Relaxed structures from a DFT study of randomly placed Si atoms on Co sites in Co (P63/mmc); 3.1 per 100 lattice sites, begun with parallel moments

They can include metastable forms, forms that only their symmetry keeps from distorting, and reference structures, such as a clean host or a free molecule. Many lattices were held, and may come from another functional. Learned potentials proposed many of the starting structures, and made any amorphous part.

A periodic cell (186 Co and 6 Si atoms, net moment 278.4 μB), relaxed in PBEsol with the lattice free:
192
Lattice="11.0177 2.1199 3.9557 4.898 -0.0016 -11.8694 -2.4505 12.7289 0.0011" pbc="T T T"
Co 4.894 1.404 -10.88
Co 7.347 1.414 -10.878
Co 6.129 3.539 -10.882
Co 4.909 5.649 -10.881
Co 3.664 7.782 -10.882
Si 6.114 7.775 -10.881
Co 4.888 9.897 -10.87
Co 3.669 12.022 -10.865
Co 3.675 0.701 -8.901
Co 6.121 0.704 -8.904
Co 4.901 2.822 -8.888
Co 7.349 2.822 -8.903
Co 9.794 2.827 -8.902
Co 12.242 2.825 -8.901
Co 3.676 4.949 -8.89
Co 6.127 4.944 -8.896
Co 8.574 4.949 -8.903
Co 11.018 4.951 -8.901
Co 2.455 7.066 -8.906
Co 4.889 7.069 -8.889
Co 7.349 7.069 -8.886
Co 9.796 7.069 -8.903
Co 3.67 9.193 -8.898
Co 6.117 9.19 -8.891
Co 8.569 9.197 -8.896
Co 11.016 9.192 -8.901
Co 2.442 11.31 -8.9
Co 4.894 11.313 -8.906
Co 7.345 11.315 -8.902
Co 9.787 11.311 -8.9
Co 6.123 13.433 -8.903
Co 8.568 13.432 -8.902
Co 4.898 1.414 -6.925
Co 7.344 1.412 -6.924
Co 9.795 1.412 -6.925
Co 3.676 3.534 -6.928
Co 6.123 3.533 -6.921
Co 8.569 3.536 -6.926
Co 11.018 3.535 -6.923
Co 13.469 3.526 -6.926
Co 2.448 5.656 -6.917
Co 4.896 5.658 -6.924
Co 7.343 5.656 -6.923
Co 9.804 5.655 -6.924
Co 12.238 5.661 -6.922
Si 14.697 5.658 -6.925
Co 3.675 7.774 -6.926
Co 6.118 7.776 -6.928
Co 8.565 7.772 -6.925
Co 11.014 7.776 -6.939
Co 13.461 7.777 -6.924
Co 2.447 9.901 -6.924
Co 4.9 9.901 -6.925
Co 7.341 9.903 -6.921
Co 9.787 9.898 -6.933
Co 12.255 9.891 -6.942
Co 1.223 12.023 -6.923
Co 3.671 12.021 -6.924
Co 6.118 12.019 -6.927
Co 8.565 12.019 -6.921
Co 11.012 12.024 -6.924
Co 13.457 12.018 -6.92
Co 12.238 14.14 -6.925
Co 9.795 14.15 -6.922
Co 1.225 4.946 -4.951
Co 7.338 7.065 -4.956
Co 9.787 7.065 -4.96
Co 6.123 9.193 -4.952
Co 8.561 9.185 -4.952
Si 11.027 9.196 -4.954
Co 11.016 13.434 -4.951
Co 3.675 0.705 -4.942
Co 6.122 0.706 -4.942
Co 2.451 2.826 -4.947
Co 4.896 2.827 -4.945
Co 7.345 2.824 -4.945
Co 9.796 2.827 -4.948
Co 12.241 2.827 -4.948
Co 3.674 4.947 -4.945
Co 6.12 4.947 -4.94
Co 11.019 4.947 -4.946
Co 8.577 4.952 -4.948
Co 13.463 4.956 -4.933
Co 2.449 7.075 -4.947
Co 4.898 7.068 -4.942
Co 12.249 7.069 -4.941
Co 1.224 9.189 -4.943
Co 3.67 9.195 -4.947
Co -0.002 11.311 -4.939
Co 2.446 11.316 -4.946
Co 4.891 11.314 -4.94
Co 7.345 11.311 -4.943
Co 9.794 11.321 -4.942
Co 12.238 11.322 -4.944
Co 6.12 13.431 -4.948
Co 8.571 13.427 -4.942
Co 2.448 1.418 -2.972
Co 4.896 1.414 -2.967
Co 7.344 1.415 -2.966
Co 1.224 3.533 -2.97
Co 3.672 3.538 -2.96
Co 6.125 3.54 -2.968
Co 8.569 3.534 -2.966
Co 11.016 3.542 -2.969
Co 13.464 3.537 -2.971
Co 7.348 5.642 -2.964
Co 9.792 5.644 -2.975
Co 12.244 5.65 -2.972
Co 2.45 5.657 -2.97
Co 4.895 5.654 -2.963
Co 1.221 7.776 -2.961
Co 3.679 7.772 -2.975
Co 6.114 7.785 -2.974
Si 8.57 7.764 -2.967
Co 11.027 7.784 -2.955
Co 0 9.896 -2.981
Co 2.446 9.901 -2.969
Co 4.894 9.903 -2.983
Co 7.332 9.901 -2.979
Co 9.804 9.899 -2.955
Co 12.245 9.9 -2.96
Co 1.223 12.022 -2.978
Co 3.669 12.021 -2.964
Co 6.123 12.017 -2.974
Co 8.567 12.021 -2.967
Co 11.01 12.018 -2.96
Co 7.345 14.141 -2.968
Co 9.793 14.14 -2.967
Co 1.228 0.715 -0.988
Co 3.669 0.714 -0.988
Co 0.005 2.818 -1.002
Co 2.451 2.828 -0.989
Co 4.892 2.824 -0.989
Co 7.345 2.827 -0.987
Co 9.796 2.825 -0.99
Co 12.24 2.826 -0.989
Co 1.227 4.948 -0.996
Co 6.121 4.948 -0.989
Co 11.019 4.948 -0.992
Co 3.68 4.955 -0.99
Co 8.567 4.952 -0.984
Co -0.003 7.069 -0.997
Co 2.446 7.076 -1.004
Co 4.889 7.07 -0.988
Co 7.352 7.065 -0.977
Co 9.802 7.066 -0.977
Co -1.241 9.19 -0.993
Co 1.237 9.191 -0.999
Co 3.668 9.188 -0.991
Si 6.113 9.197 -0.981
Co 8.577 9.186 -0.979
Co 11.014 9.193 -0.983
Si 0 11.31 -0.986
Co 2.452 11.312 -0.986
Co 4.889 11.324 -0.986
Co 7.341 11.323 -0.992
Co 9.791 11.311 -0.992
Co 3.676 13.428 -0.99
Co 6.119 13.435 -0.987
Co 8.565 13.429 -0.991
Co 4.896 1.412 0.989
Co 7.344 1.416 0.989
Co 3.661 3.545 0.992
Co 6.122 3.538 0.989
Co 8.567 3.536 0.992
Co 11.019 3.538 0.988
Co 2.447 5.65 0.989
Co 4.899 5.657 0.986
Co 7.343 5.654 0.989
Co 9.798 5.655 0.995
Co 3.672 7.783 0.99
Co 6.114 7.776 1.005
Co 8.574 7.777 0.992
Co 11.014 7.779 0.99
Co 2.455 9.902 0.995
Co 4.895 9.903 1.006
Co 7.345 9.898 1.001
Co 9.792 9.896 0.99
Co 1.222 12.025 1.002
Co 3.667 12.016 0.988
Co 6.116 12.025 0.99
Co 8.565 12.018 0.981
Co 7.343 14.143 0.99
Co 9.788 14.142 0.977
Co 9.794 2.822 2.964
Co 8.57 4.948 2.955
Co 7.338 7.07 2.965
Co 9.792 7.073 2.952
Co 8.571 9.202 2.967
Co 7.345 11.309 2.967
Co 6.125 13.434 2.964
Co 8.561 13.427 2.967

A periodic cell (186 Co and 6 Si atoms, net moment 279.6 μB), relaxed in PBEsol with the lattice free:
192
Lattice="1.2161 -2.1284 11.8823 -11.0181 -6.3632 0.0115 6.1259 -10.6065 -3.9591" pbc="T T T"
Co -4.892 -15.565 -2.962
Co -2.442 -15.554 -2.96
Co -3.668 -13.433 -2.96
Co -1.214 -13.434 -2.959
Co 1.223 -13.422 -2.966
Co 0.001 -11.311 -2.966
Co 2.445 -11.315 -2.964
Co 4.907 -11.312 -2.969
Co 3.676 -9.192 -2.982
Co -3.665 -16.268 -0.978
Co -4.894 -14.142 -0.979
Co -2.455 -14.145 -0.981
Co 0.005 -14.146 -0.981
Co -6.126 -12.015 -0.982
Co -3.671 -12.024 -0.981
Co -1.223 -12.024 -0.981
Co 1.229 -12.013 -0.981
Co 3.675 -12.021 -0.973
Si -7.35 -9.899 -0.981
Co -4.892 -9.911 -0.98
Co -2.458 -9.909 -0.98
Co -0.005 -9.898 -0.982
Co 2.442 -9.9 -0.987
Co 4.909 -9.901 -0.992
Co -6.123 -7.773 -0.978
Co -3.686 -7.793 -0.98
Co -1.212 -7.797 -0.98
Co 1.222 -7.778 -0.988
Si 3.672 -7.777 -0.991
Co -0.033 -5.664 -1.002
Co 2.434 -5.652 -0.988
Co 1.22 -3.55 -0.992
Si -2.499 -5.699 -0.918
Co -4.891 -15.561 1.006
Co -2.444 -15.559 1.002
Co -6.122 -13.438 1.013
Co -3.669 -13.438 1.001
Co -1.222 -13.441 0.998
Co 1.227 -13.438 0.998
Co -7.349 -11.313 1.02
Co -4.895 -11.319 1.005
Co -2.447 -11.321 0.998
Co 0.005 -11.317 1.003
Co 2.45 -11.313 0.993
Co 4.897 -11.316 0.992
Co -8.586 -9.194 1.013
Co -6.124 -9.195 1.014
Co -3.676 -9.2 0.997
Co -1.225 -9.202 0.999
Co 1.222 -9.197 0.998
Co 3.676 -9.198 1.005
Co -9.796 -7.073 0.997
Co -7.347 -7.07 1.003
Co -4.895 -7.065 1.004
Co -2.452 -7.094 1.034
Co -0.008 -7.063 0.984
Co 2.448 -7.076 1.002
Co -3.684 -4.952 1.028
Co -1.233 -4.963 1.01
Co 1.212 -4.958 0.985
Co -6.127 -4.948 1.001
Si -2.445 -2.821 0.993
Co -0.006 -2.825 0.98
Co -3.672 -16.264 2.983
Co -1.224 -16.266 2.983
Co -4.898 -14.143 2.984
Co -2.451 -14.145 2.982
Co -0.001 -14.146 2.967
Co 2.451 -14.146 2.963
Co -6.124 -12.028 2.974
Co -3.677 -12.023 2.981
Co -1.229 -12.023 2.974
Co 1.224 -12.022 2.962
Co 3.676 -12.022 2.972
Co 6.123 -12.021 2.974
Co -7.351 -9.905 2.979
Co -4.9 -9.901 2.981
Co -2.453 -9.903 2.98
Co 0 -9.902 2.976
Co 2.451 -9.902 2.974
Co 4.894 -9.903 2.965
Co -8.575 -7.782 2.98
Co -6.121 -7.782 2.979
Co -3.678 -7.788 2.986
Co -1.225 -7.787 2.979
Co 1.219 -7.777 2.968
Co 3.671 -7.785 2.97
Co -7.347 -5.66 2.982
Co -4.904 -5.66 2.981
Co -2.452 -5.667 2.984
Co -0.002 -5.658 2.97
Co 2.443 -5.664 2.964
Co -3.68 -3.536 2.992
Co -1.224 -3.539 2.987
Co 1.218 -3.537 2.959
Co -0.004 -1.408 2.97
Co 2.452 -7.076 4.946
Co 1.224 -4.948 4.947
Co -0.002 -2.831 4.949
Co -3.671 -17.681 4.964
Co -4.897 -15.558 4.963
Co -2.449 -15.558 4.962
Co 0.005 -15.567 4.963
Co -6.125 -13.436 4.96
Co -3.664 -13.437 4.961
Co -1.23 -13.431 4.959
Si 1.226 -13.437 4.958
Co 3.683 -13.436 4.958
Co -7.348 -11.315 4.961
Co -4.9 -11.317 4.963
Co -2.451 -11.313 4.962
Co -0.009 -11.314 4.96
Co 2.456 -11.316 4.951
Co 4.899 -11.313 4.953
Co -8.572 -9.196 4.958
Co -6.124 -9.197 4.962
Co -3.672 -9.194 4.968
Co -1.224 -9.204 4.956
Co 1.225 -9.196 4.951
Co 3.668 -9.203 4.952
Co -9.795 -7.075 4.961
Co -7.346 -7.073 4.963
Co -4.895 -7.072 4.964
Co -2.451 -7.076 4.958
Co -0.002 -7.074 4.954
Co -6.125 -4.951 4.962
Co -3.671 -4.951 4.961
Co -1.224 -4.949 4.95
Co -2.449 -2.832 4.952
Co -3.676 -16.265 6.944
Co -1.229 -16.27 6.942
Co 2.444 -14.152 6.949
Co -4.899 -14.147 6.941
Co -2.453 -14.146 6.941
Co -6.124 -12.024 6.939
Co -3.676 -12.021 6.946
Co -1.232 -12.023 6.942
Co 1.22 -12.023 6.95
Co 3.676 -12.028 6.939
Co 6.118 -12.029 6.935
Co -7.349 -9.904 6.949
Co -4.896 -9.902 6.944
Co -0.005 -9.904 6.939
Co 2.449 -9.904 6.932
Co 4.896 -9.903 6.933
Co -8.571 -7.781 6.941
Co -6.123 -7.783 6.941
Co -3.669 -7.777 6.95
Co -1.228 -7.783 6.916
Co 1.236 -7.785 6.898
Co 3.673 -7.789 6.938
Co -4.9 -5.663 6.938
Co -2.452 -5.66 6.947
Co 2.448 -5.657 6.924
Co 0.001 -5.644 6.895
Co -1.228 -3.534 6.931
Co 1.22 -3.534 6.931
Co -0.006 -14.147 6.954
Co -2.446 -9.9 6.951
Si 0.04 -7.046 8.838
Co -4.899 -15.561 8.909
Co -6.136 -13.438 8.904
Co -3.671 -13.439 8.919
Co -1.229 -13.444 8.919
Co -7.349 -11.313 8.906
Co -4.898 -11.315 8.907
Co -2.444 -11.307 8.925
Co -0.004 -11.32 8.919
Co 2.44 -11.32 8.91
Co -8.58 -9.201 8.923
Co -6.125 -9.19 8.917
Co -3.675 -9.195 8.924
Co -1.21 -9.173 8.931
Co 1.224 -9.208 8.906
Co 3.67 -9.202 8.9
Co -7.342 -7.064 8.921
Co -4.885 -7.076 8.925
Co -2.423 -7.065 8.934
Co 2.454 -7.071 8.905
Co -3.678 -4.965 8.918
Co -1.231 -4.942 8.91
Co 1.231 -4.946 8.91
Co -0.015 -2.826 8.909
Co -7.353 -9.903 10.903
Co -8.572 -7.794 10.9
Co -6.122 -7.783 10.901
Co -3.698 -7.8 10.904
Co -4.907 -5.666 10.908
Co -2.461 -5.65 10.899
Co -0.014 -5.691 10.867
Co 1.208 -3.553 10.886
Co -1.232 -3.541 10.877

A periodic cell (186 Co and 6 Si atoms, net moment 279.7 μB), relaxed in PBEsol with the lattice free:
192
Lattice="-4.9073 8.4946 7.9325 -4.9089 -8.487 7.9235 9.7983 0.005 7.9169" pbc="T T T"
Co -0.004 -1.416 2.97
Co -1.229 0.706 2.962
Co 1.227 0.709 2.957
Co 2.451 1.425 4.945
Co -2.451 -2.818 4.952
Co -0.002 -2.827 4.951
Co -1.227 -0.707 4.959
Co 1.217 -0.711 4.952
Co 3.679 -0.705 4.951
Co -2.467 1.428 4.956
Si -0.002 1.42 4.954
Co -1.237 3.545 4.955
Co -2.455 -5.66 6.93
Co -3.681 -3.537 6.938
Co -1.231 -3.535 6.933
Co 1.221 -3.536 6.934
Co -2.453 -1.409 6.934
Co -0.007 -1.416 6.938
Co 2.444 -1.412 6.929
Co 4.89 -1.412 6.931
Co -3.68 0.71 6.934
Co 1.222 0.712 6.947
Co 3.669 0.711 6.932
Co 6.116 0.713 6.934
Co -2.46 2.839 6.94
Co -0.006 2.837 6.947
Co 2.447 2.836 6.935
Co -3.688 4.962 6.93
Co -1.232 4.96 6.933
Co -1.232 0.712 6.95
Co -4.909 -7.064 8.921
Co -2.457 -7.074 8.915
Co -1.231 -4.951 8.912
Co 1.222 -4.952 8.914
Co -3.682 -4.95 8.919
Co -4.899 -2.818 8.906
Co -2.459 -2.827 8.911
Co -0.002 -2.825 8.915
Co 2.444 -2.825 8.906
Co 4.893 -2.825 8.911
Co -3.677 -0.7 8.902
Co -1.232 -0.701 8.918
Co 1.219 -0.7 8.915
Co 3.67 -0.703 8.913
Co 6.117 -0.704 8.918
Co 8.57 -0.703 8.91
Co -4.911 1.415 8.912
Co -2.457 1.418 8.917
Co -0.008 1.419 8.914
Co 2.444 1.419 8.916
Co 4.899 1.422 8.913
Co 7.347 1.418 8.918
Co -3.683 3.547 8.915
Co -1.23 3.545 8.914
Co 1.218 3.547 8.915
Co 3.663 3.539 8.912
Co -4.907 5.668 8.921
Co -2.459 5.667 8.918
Co -0.009 5.666 8.916
Co -3.678 7.786 8.923
Co -1.232 -7.781 10.893
Co -4.911 -5.656 10.884
Co -0.005 -5.657 10.891
Co 2.451 -5.668 10.892
Co -2.46 -5.645 10.892
Co -6.141 -3.535 10.906
Co -3.675 -3.531 10.897
Co -1.228 -3.532 10.895
Co 1.221 -3.537 10.893
Co 3.669 -3.534 10.893
Co 6.117 -3.534 10.892
Si -4.905 -1.404 10.909
Co -2.452 -1.415 10.896
Co -0.014 -1.409 10.893
Co 2.444 -1.416 10.894
Co 4.894 -1.411 10.889
Co 7.345 -1.409 10.894
Co -6.131 0.724 10.897
Co -3.686 0.721 10.9
Co -1.232 0.715 10.898
Co 1.212 0.711 10.88
Co 3.669 0.712 10.878
Co 6.119 0.711 10.899
Co -4.911 2.836 10.901
Co -2.464 2.83 10.899
Co -0.013 2.838 10.894
Co 2.444 2.844 10.88
Co 4.895 2.835 10.886
Co 7.342 2.849 10.893
Co 3.659 4.949 10.889
Co -6.134 4.958 10.904
Co -3.684 4.96 10.9
Co -1.236 4.961 10.896
Co 1.214 4.96 10.899
Co -2.455 7.081 10.901
Co 0.004 7.08 10.906
Co -0.023 -7.067 12.877
Co 2.427 -7.06 12.875
Co 1.218 -4.953 12.874
Co 6.116 -4.953 12.872
Co -3.68 -4.944 12.875
Co -1.233 -4.945 12.877
Co 3.672 -4.942 12.875
Co -7.365 -2.833 12.885
Co -4.916 -2.821 12.889
Co -2.46 -2.83 12.88
Co -0.005 -2.816 12.874
Co 2.443 -2.827 12.875
Co 4.892 -2.815 12.872
Co -6.157 -0.701 12.89
Co -3.683 -0.7 12.897
Co -1.235 -0.7 12.873
Co 1.223 -0.705 12.875
Co 3.665 -0.702 12.875
Co 6.118 -0.702 12.873
Co -7.363 1.422 12.886
Co -4.913 1.424 12.883
Co -2.451 1.421 12.877
Co -0.015 1.427 12.884
Si 2.44 1.428 12.871
Co 4.904 1.431 12.873
Co -6.14 3.543 12.883
Co -3.685 3.545 12.883
Co -1.238 3.546 12.878
Co 3.673 3.549 12.873
Co 1.208 3.551 12.878
Co 6.106 3.563 12.87
Co -2.465 5.675 12.881
Co -0.013 5.66 12.881
Co 2.431 5.66 12.884
Co 4.869 5.692 12.86
Co 1.196 7.796 12.883
Co 2.441 -5.654 14.849
Co 1.211 -3.535 14.836
Co 3.673 -3.533 14.841
Co -0.016 -1.407 14.849
Co 2.445 -1.413 14.845
Co 4.898 -1.407 14.846
Co 3.663 -7.76 14.889
Co -0.014 -5.653 14.856
Co 4.894 -5.652 14.856
Co -3.691 -3.528 14.856
Co -1.239 -3.532 14.856
Co -7.371 -1.403 14.852
Co -4.914 -1.404 14.86
Co -2.464 -1.403 14.856
Co -8.589 0.714 14.86
Co -6.142 0.713 14.86
Co -3.684 0.715 14.865
Co -1.24 0.714 14.854
Co 1.216 0.716 14.87
Co 3.665 0.712 14.871
Co -4.911 2.835 14.865
Co -2.462 2.834 14.865
Co -0.014 2.835 14.864
Co 2.441 2.84 14.87
Co 4.892 2.839 14.859
Co -1.241 4.961 14.864
Co 1.209 4.959 14.861
Co 3.667 4.964 14.851
Co 2.423 7.079 14.896
Co 4.892 7.085 14.878
Co 1.215 -4.96 16.831
Co 3.666 -4.954 16.835
Co -2.46 -2.821 16.844
Co -0.016 -2.827 16.808
Si 2.441 -2.834 16.819
Co -6.141 -0.701 16.842
Co -1.24 -0.7 16.818
Co 1.216 -0.691 16.809
Co 3.681 -0.692 16.825
Co -4.913 1.42 16.847
Co -0.011 1.412 16.843
Co 2.44 1.429 16.837
Co -1.236 3.546 16.846
Co 1.217 3.544 16.84
Co 3.661 3.551 16.834
Co 2.436 5.668 16.844
Co -3.684 -0.706 16.851
Co -2.454 1.418 16.851
Co 1.222 -3.54 18.822
Co -2.434 -1.407 18.836
Si 0.034 -1.429 18.754
Co 2.451 -1.42 18.817
Co -3.693 0.718 18.825
Co -1.219 0.686 18.837
Co 1.22 0.731 18.813
Co -0.012 2.836 18.825
Co 2.44 2.827 18.818
Co 1.178 -0.693 20.782
Co -0.011 1.436 20.804
Si -1.294 -0.668 20.886
